Relaxed structures: R-3m Ti8C5(01-12) on Fm-3m SrS(100)

1 cell of Ti8C5(01-12) on 2 of SrS(100), with [2-1-10] along [001]; the film is strained by −0.8% and −1.5% in the plane and +0.8% along its normal. The learned potential PET-MAD placed the film on the substrate, for up to three pairs of terminations. DFT then relaxed up to 6 Å on each side of the interface, with the rest of the substrate held and the rest of the film rigid, and the same atoms of each slab alone.

The interface (15 C, 12 S, 12 Sr and 24 Ti atoms), relaxed in r2SCAN+rVV10:
63
Lattice="4.2603 4.2603 0 -4.2603 4.2603 0 0 0 43.2" pbc="T T F"
S 0.004 0.003 7.22
S 0.004 4.264 7.22
Sr -2.126 2.133 7.266
Sr -2.126 6.393 7.266
S -2.127 2.134 10.223
S 2.133 2.134 10.223
Sr -4.255 4.264 10.207
Sr 0.005 4.264 10.207
S 0 0 13.23
Sr -2.13 2.13 13.23
Sr 2.13 2.13 13.23
S 0 4.26 13.23
Sr 0 0 16.242
S -2.13 2.13 16.242
S 2.13 2.13 16.242
Sr 0 4.26 16.242
Sr -2.107 6.367 19.233
S -0.004 0.004 19.256
Sr -2.134 2.134 19.269
S 0.024 4.236 19.253
Sr -0.034 0.034 22.23
Sr 0.073 4.187 22.22
S -2.04 6.301 22.204
S -2.16 2.161 22.251
Ti 2.102 2.163 24.718
Ti -1.977 1.981 24.947
C 0.095 2.061 24.948
C 2.205 4.17 24.948
Ti -4.217 4.223 25.28
Ti 0.108 4.159 25.3
C -2.077 2.082 27.181
Ti 0.003 2.059 27.183
Ti 2.207 4.263 27.183
C -4.199 4.205 27.267
Ti -2.061 4.157 27.294
C 0.092 4.174 27.28
Ti 0.109 6.327 27.294
Ti -2.111 2.117 29.318
Ti -4.158 4.164 29.396
C -2.076 4.207 29.405
Ti 0.008 4.259 29.415
C 0.058 6.342 29.406
Ti -2.037 6.302 29.461
Ti -2.089 4.264 31.504
Ti -0.007 6.363 31.505
Ti 0.088 2.097 31.637
C -4.216 4.221 31.58
C 0.041 4.227 31.576
Ti 2.168 4.181 31.637
C -2.089 6.352 31.57
Ti -0.001 0.004 33.719
Ti -2.063 2.066 33.747
C 0.029 2.104 33.737
Ti 2.115 2.148 33.693
Ti 0.06 4.204 33.711
C 2.16 4.233 33.739
Ti -0.042 2.107 35.8
Ti -2.102 4.17 35.833
Ti 2.155 4.304 35.803
Ti 0.094 6.367 35.833
C -2.109 2.111 35.903
C -4.215 4.22 35.966
C 0.015 4.248 35.974

The strained slab of R-3m Ti8C5(01-12) alone (15 C and 24 Ti atoms), relaxed in r2SCAN+rVV10:
39
Lattice="4.2603 4.2603 0 -4.2603 4.2603 0 0 0 24" pbc="T T F"
C 0.114 2.04 6.52
C 2.23 4.156 6.52
Ti -2.108 6.378 6.631
Ti -1.96 1.969 6.676
Ti 0.157 4.113 6.718
Ti -4.208 4.217 6.718
Ti 0.055 2.041 8.726
Ti 2.229 4.215 8.726
C -2.034 2.044 8.765
Ti -2.034 4.12 8.804
C -4.171 4.18 8.763
C 0.101 4.168 8.767
Ti 0.15 6.304 8.804
Ti -2.087 2.097 10.861
Ti -4.133 4.142 10.911
C -2.05 4.188 10.921
Ti 0.037 4.234 10.924
C 0.081 6.321 10.922
Ti -2.013 6.281 10.978
Ti -2.064 4.244 13.02
Ti 0.017 6.342 13.021
C -4.191 4.2 13.095
C 0.066 4.206 13.092
C -2.064 6.331 13.086
Ti 0.113 2.076 13.153
Ti 2.193 4.16 13.153
Ti -4.237 4.243 15.235
Ti 0.085 4.183 15.227
Ti -2.12 6.388 15.209
Ti -2.038 2.045 15.263
C 0.054 2.083 15.253
C 2.185 4.212 15.255
Ti -0.017 2.086 17.316
Ti -2.077 4.149 17.349
Ti 2.18 4.283 17.319
Ti 0.119 6.346 17.349
C -2.084 2.09 17.419
C -4.19 4.199 17.482
C 0.04 4.227 17.49

The interface (15 C, 12 S, 12 Sr and 24 Ti atoms), relaxed in r2SCAN+rVV10:
63
Lattice="4.2603 4.2603 0 -4.2603 4.2603 0 0 0 43.2" pbc="T T F"
S 0.004 0.003 7.139
S 0.004 4.264 7.139
Sr -2.126 2.133 7.185
Sr -2.126 6.393 7.185
S -2.127 2.134 10.142
S 2.133 2.134 10.142
Sr -4.255 4.264 10.127
Sr 0.005 4.264 10.127
S 0 0 13.149
Sr -2.13 2.13 13.149
Sr 2.13 2.13 13.149
S 0 4.26 13.149
Sr 0 0 16.161
S -2.13 2.13 16.161
S 2.13 2.13 16.161
Sr 0 4.26 16.161
Sr 2.132 6.386 19.116
S 0.01 4.248 19.2
Sr -2.122 6.38 19.166
S 0.002 8.516 19.2
S -2.094 6.352 22.003
Sr 0.021 4.236 22.317
Sr 0.002 8.515 22.31
S 2.134 6.383 23.198
C -0.036 4.292 25.017
C 4.253 4.263 25.006
Ti 0.037 2.148 25.241
C 2.11 2.145 25.24
Ti 2.107 4.218 25.241
Ti -2.154 4.351 25.197
Ti -0.096 6.41 25.197
C -0.039 2.162 27.313
Ti 2.049 2.207 27.313
Ti 0.004 4.251 27.314
C 2.093 4.294 27.312
Ti 4.189 4.326 27.318
Ti 2.139 6.377 27.393
Ti -0.093 2.175 29.418
Ti 2.08 4.352 29.417
C -0.055 4.31 29.475
C 4.211 4.303 29.476
C 2.081 6.434 29.491
Ti -2.184 4.257 29.559
Ti -0.007 6.438 29.558
Ti 2.021 6.492 31.596
Ti 2.104 2.147 31.725
C -2.195 4.317 31.655
Ti 4.235 4.277 31.653
Ti -0.108 4.363 31.662
C -0.065 6.449 31.653
Ti -0.034 2.197 33.831
C 2.055 2.197 33.835
C -0.064 4.316 33.814
Ti 2.054 4.288 33.833
C 4.176 4.336 33.817
Ti -2.205 4.37 33.761
Ti -0.121 6.456 33.76
Ti -0.029 4.282 35.85
Ti 1.991 2.26 35.917
Ti 4.134 4.377 35.854
Ti 2.117 6.395 35.941
C -0.085 2.199 36.069
C 2.051 4.335 36.07

The strained slab of R-3m Ti8C5(01-12) alone (15 C and 24 Ti atoms), relaxed in r2SCAN+rVV10:
39
Lattice="4.2603 4.2603 0 -4.2603 4.2603 0 0 0 24" pbc="T T F"
C 2.116 2.137 6.547
C -0.032 4.285 6.504
C 0.011 8.502 6.519
Ti -2.138 4.34 6.619
Ti -0.087 6.391 6.62
Ti 0.048 2.138 6.671
Ti 2.115 4.204 6.67
C -0.019 2.14 8.735
Ti 2.074 2.179 8.718
Ti 0.023 4.23 8.745
C 2.113 4.271 8.735
Ti 4.206 4.307 8.753
Ti 2.159 6.354 8.783
Ti -0.077 2.153 10.838
Ti 2.1 4.328 10.838
C -0.035 4.287 10.903
C 4.226 4.287 10.912
C 2.097 6.417 10.906
Ti -2.168 4.242 10.976
Ti 0.013 6.421 10.975
Ti 2.043 6.471 13.016
Ti 2.126 2.126 13.145
C -2.174 4.296 13.074
Ti -0.086 4.341 13.082
Ti 4.256 4.256 13.072
C -0.044 6.427 13.073
Ti -2.183 4.349 15.18
C -0.042 4.294 15.234
C 4.197 4.314 15.236
Ti -0.099 6.434 15.18
Ti -0.012 2.176 15.251
C 2.076 2.175 15.255
Ti 2.076 4.267 15.252
Ti 2.013 2.239 17.337
Ti -0.008 4.261 17.27
Ti 4.155 4.356 17.274
Ti 2.139 6.373 17.36
C -0.064 2.177 17.489
C 2.073 4.313 17.49
